Relaxed structures from a DFT study of the Al adatom on Al/Sc-terminated C15 Al2Sc(110)

They can include metastable forms and reference structures, such as a clean host or a free molecule. Learned potentials proposed many of the starting structures, and made any amorphous part.

The clean face (16 Al and 8 Sc atoms), relaxed in r2SCAN with the first 8 atoms held:
24
Lattice="5.3436 0 0 0 7.557 0 0 0 24" pbc="T T F"
Al 2.672 0.945 6.5
Al 0 4.723 6.5
Sc 0 1.889 7.836
Sc 2.672 3.779 7.836
Al 1.336 6.612 7.836
Al 4.008 6.612 7.836
Al 2.672 0.945 9.172
Al 0 4.723 9.172
Sc 0 0.013 10.544
Al 1.336 2.834 10.524
Al 4.008 2.834 10.524
Sc 2.672 5.655 10.544
Al 2.672 0.948 11.863
Al 0 4.72 11.863
Sc 0 1.895 13.168
Sc 2.672 3.773 13.168
Al 1.336 6.612 13.187
Al 4.008 6.612 13.187
Al 2.672 0.879 14.683
Al 0 4.789 14.683
Sc 0 0.081 15.662
Sc 2.672 5.587 15.662
Al 1.336 2.834 15.856
Al 4.008 2.834 15.856

A slab (64 Al and 32 Sc atoms), relaxed in r2SCAN with the first 32 atoms held:
96
Lattice="10.6872 -7.557 0 10.6872 7.557 0 0 0 24" pbc="T T F"
Al 5.344 -2.834 6.5
Al 10.687 -2.834 6.5
Al 16.031 -2.834 6.5
Al 2.672 0.945 6.5
Al 8.015 0.945 6.5
Al 13.359 0.945 6.5
Al 18.703 0.945 6.5
Al 10.687 4.723 6.5
Sc 10.687 -5.668 7.836
Sc 8.015 -3.779 7.836
Sc 13.359 -3.779 7.836
Al 1.336 -0.945 7.836
Al 4.008 -0.945 7.836
Al 6.679 -0.945 7.836
Al 9.351 -0.945 7.836
Al 12.023 -0.945 7.836
Al 14.695 -0.945 7.836
Al 17.367 -0.945 7.836
Sc 5.344 1.889 7.836
Sc 10.687 1.889 7.836
Sc 16.031 1.889 7.836
Sc 8.015 3.779 7.836
Sc 13.359 3.779 7.836
Al 9.351 6.612 7.836
Al 5.344 -2.834 9.172
Al 10.687 -2.834 9.172
Al 16.031 -2.834 9.172
Al 2.672 0.945 9.172
Al 8.015 0.945 9.172
Al 13.359 0.945 9.172
Al 18.703 0.945 9.172
Al 10.687 4.723 9.172
Sc 10.687 -7.543 10.547
Al 6.68 -4.723 10.521
Al 9.351 -4.723 10.521
Al 12.023 -4.723 10.521
Sc 8.015 -1.903 10.547
Sc 13.359 -1.903 10.547
Sc 5.344 0.014 10.547
Sc 10.687 0.014 10.547
Sc 16.031 0.014 10.547
Al 4.008 2.834 10.521
Al 6.679 2.834 10.521
Al 9.351 2.834 10.521
Al 12.023 2.834 10.521
Al 14.695 2.834 10.521
Sc 8.015 5.654 10.547
Sc 13.359 5.654 10.547
Al 5.344 -2.837 11.864
Al 10.687 -2.837 11.864
Al 16.031 -2.837 11.864
Al 2.672 0.948 11.864
Al 8.015 0.948 11.864
Al 13.359 0.948 11.864
Al 18.703 0.948 11.864
Al 10.687 4.72 11.864
Sc 10.687 -5.663 13.168
Sc 8.015 -3.783 13.168
Sc 13.359 -3.783 13.168
Al 1.336 -0.945 13.187
Al 4.008 -0.945 13.187
Al 6.679 -0.945 13.187
Al 9.351 -0.945 13.187
Al 12.023 -0.945 13.187
Al 14.695 -0.945 13.187
Al 17.367 -0.945 13.187
Sc 5.344 1.894 13.168
Sc 10.687 1.894 13.168
Sc 16.031 1.894 13.168
Sc 8.015 3.774 13.168
Sc 13.359 3.774 13.168
Al 9.351 6.612 13.187
Al 5.344 -2.767 14.687
Al 10.687 -2.767 14.687
Al 16.031 -2.767 14.687
Al 2.672 0.878 14.687
Al 8.015 0.878 14.687
Al 13.359 0.878 14.687
Al 18.703 0.878 14.687
Al 10.687 4.79 14.687
Sc 10.687 -7.478 15.664
Sc 8.015 -1.968 15.664
Sc 13.359 -1.968 15.664
Sc 5.344 0.079 15.664
Sc 10.687 0.079 15.664
Sc 16.031 0.079 15.664
Sc 8.015 5.589 15.664
Sc 13.359 5.589 15.664
Al 6.68 -4.723 15.856
Al 9.351 -4.723 15.856
Al 12.023 -4.723 15.856
Al 4.008 2.834 15.856
Al 6.679 2.834 15.856
Al 9.351 2.834 15.856
Al 12.023 2.834 15.856
Al 14.695 2.834 15.856

A slab (65 Al and 32 Sc atoms), relaxed in r2SCAN with the first 32 atoms held:
97
Lattice="10.6872 -7.557 0 10.6872 7.557 0 0 0 24" pbc="T T F"
Al 5.344 -2.834 6.5
Al 10.687 -2.834 6.5
Al 16.031 -2.834 6.5
Al 2.672 0.945 6.5
Al 8.015 0.945 6.5
Al 13.359 0.945 6.5
Al 18.703 0.945 6.5
Al 10.687 4.723 6.5
Sc 10.687 -5.668 7.836
Sc 8.015 -3.779 7.836
Sc 13.359 -3.779 7.836
Al 1.336 -0.945 7.836
Al 4.008 -0.945 7.836
Al 6.679 -0.945 7.836
Al 9.351 -0.945 7.836
Al 12.023 -0.945 7.836
Al 14.695 -0.945 7.836
Al 17.367 -0.945 7.836
Sc 5.344 1.889 7.836
Sc 10.687 1.889 7.836
Sc 16.031 1.889 7.836
Sc 8.015 3.779 7.836
Sc 13.359 3.779 7.836
Al 9.351 6.612 7.836
Al 5.344 -2.834 9.172
Al 10.687 -2.834 9.172
Al 16.031 -2.834 9.172
Al 2.672 0.945 9.172
Al 8.015 0.945 9.172
Al 13.359 0.945 9.172
Al 18.703 0.945 9.172
Al 10.687 4.723 9.172
Al 9.35 -4.723 10.522
Al 12.025 -4.723 10.522
Sc 8.009 -1.901 10.537
Sc 13.365 -1.901 10.537
Sc 5.338 0.016 10.542
Sc 10.687 0.016 10.54
Sc 16.037 0.016 10.542
Al 4.009 2.833 10.521
Al 6.682 2.836 10.525
Al 9.353 2.834 10.525
Al 12.021 2.834 10.525
Al 14.693 2.836 10.525
Al 17.365 2.833 10.521
Sc 8.02 5.655 10.55
Sc 13.355 5.655 10.55
Sc 10.687 -7.546 10.555
Al 10.687 -2.822 11.818
Al 5.338 -2.832 11.866
Al 16.036 -2.832 11.866
Al 8.015 0.949 11.866
Al 13.36 0.949 11.866
Al 2.667 0.952 11.872
Al 18.707 0.952 11.872
Al 10.687 4.718 11.867
Sc 10.687 -5.666 13.197
Sc 7.995 -3.785 13.16
Sc 13.379 -3.785 13.16
Al 4.008 -0.945 13.197
Al 6.682 -0.946 13.192
Al 9.35 -0.942 13.177
Al 12.024 -0.942 13.177
Al 14.692 -0.946 13.192
Al 17.366 -0.945 13.197
Sc 5.35 1.889 13.16
Sc 10.687 1.878 13.189
Sc 16.024 1.889 13.16
Sc 8.023 3.772 13.171
Sc 13.352 3.772 13.171
Al 9.352 6.611 13.196
Al 12.022 6.611 13.196
Al 10.687 -2.864 14.476
Al 5.345 -2.758 14.695
Al 16.029 -2.758 14.695
Al 2.663 0.873 14.72
Al 8.014 0.892 14.673
Al 13.36 0.892 14.673
Al 18.711 0.873 14.721
Al 10.687 4.781 14.691
Sc 10.687 -7.499 15.665
Sc 8.082 -1.983 15.729
Sc 13.292 -1.983 15.728
Sc 10.687 0.013 15.745
Sc 5.345 0.097 15.666
Sc 16.03 0.097 15.666
Sc 8.013 5.584 15.674
Sc 13.361 5.584 15.674
Al 4.026 2.826 15.819
Al 17.349 2.826 15.819
Al 9.339 -4.658 15.897
Al 12.035 -4.658 15.897
Al 6.685 2.835 15.863
Al 9.35 2.828 15.867
Al 12.024 2.828 15.867
Al 14.69 2.835 15.863
Al 10.687 -2.557 17.076

A slab (65 Al and 32 Sc atoms), relaxed in r2SCAN with the first 32 atoms held:
97
Lattice="10.6872 -7.557 0 10.6872 7.557 0 0 0 24" pbc="T T F"
Al 5.344 -2.834 6.5
Al 10.687 -2.834 6.5
Al 16.031 -2.834 6.5
Al 2.672 0.945 6.5
Al 8.015 0.945 6.5
Al 13.359 0.945 6.5
Al 18.703 0.945 6.5
Al 10.687 4.723 6.5
Sc 10.687 -5.668 7.836
Sc 8.015 -3.779 7.836
Sc 13.359 -3.779 7.836
Al 1.336 -0.945 7.836
Al 4.008 -0.945 7.836
Al 6.679 -0.945 7.836
Al 9.351 -0.945 7.836
Al 12.023 -0.945 7.836
Al 14.695 -0.945 7.836
Al 17.367 -0.945 7.836
Sc 5.344 1.889 7.836
Sc 10.687 1.889 7.836
Sc 16.031 1.889 7.836
Sc 8.015 3.779 7.836
Sc 13.359 3.779 7.836
Al 9.351 6.612 7.836
Al 5.344 -2.834 9.172
Al 10.687 -2.834 9.172
Al 16.031 -2.834 9.172
Al 2.672 0.945 9.172
Al 8.015 0.945 9.172
Al 13.359 0.945 9.172
Al 18.703 0.945 9.172
Al 10.687 4.723 9.172
Sc 10.689 -7.542 10.547
Al 9.351 -4.722 10.523
Al 12.024 -4.723 10.525
Sc 8.012 -1.903 10.538
Sc 5.342 0.015 10.547
Sc 10.688 0.013 10.541
Sc 16.029 0.013 10.541
Al 4.007 2.834 10.525
Al 6.679 2.835 10.523
Al 9.353 2.833 10.518
Al 12.025 2.834 10.519
Al 14.693 2.834 10.519
Al 17.364 2.833 10.518
Sc 8.019 5.654 10.538
Sc 13.359 5.652 10.542
Sc 13.359 -1.904 10.556
Al 5.338 -2.835 11.86
Al 10.693 -2.84 11.867
Al 16.024 -2.84 11.867
Al 8.017 0.946 11.86
Al 13.359 0.946 11.86
Al 18.701 0.946 11.86
Al 2.672 0.952 11.87
Al 10.692 4.722 11.86
Sc 7.992 -3.779 13.146
Sc 8.038 3.778 13.146
Sc 10.683 -5.663 13.184
Sc 13.359 -3.795 13.214
Al 1.337 -0.942 13.189
Al 4.006 -0.942 13.189
Al 6.679 -0.945 13.182
Al 9.352 -0.946 13.182
Al 12.023 -0.944 13.187
Al 14.694 -0.944 13.187
Al 17.365 -0.946 13.183
Sc 5.347 1.893 13.183
Sc 10.697 1.89 13.162
Sc 16.02 1.89 13.163
Sc 13.359 3.78 13.165
Al 9.351 6.612 13.182
Al 5.337 -2.767 14.682
Al 10.676 -2.769 14.68
Al 16.041 -2.769 14.681
Al 2.671 0.883 14.693
Al 8.03 0.871 14.678
Al 13.358 0.9 14.662
Al 18.687 0.871 14.678
Al 10.693 4.79 14.682
Sc 10.674 -7.479 15.672
Sc 8.011 -1.979 15.655
Sc 13.357 -1.925 15.695
Sc 5.356 0.077 15.671
Sc 10.692 0.082 15.674
Sc 16.024 0.081 15.675
Sc 8.018 5.578 15.655
Sc 13.358 5.587 15.669
Al 9.303 -4.72 15.821
Al 6.728 2.838 15.821
Al 9.367 2.831 15.847
Al 17.35 2.831 15.848
Al 11.958 -4.759 15.884
Al 4.073 2.796 15.881
Al 12.027 2.835 15.859
Al 14.69 2.835 15.859
Al 13.364 -3.706 17.875
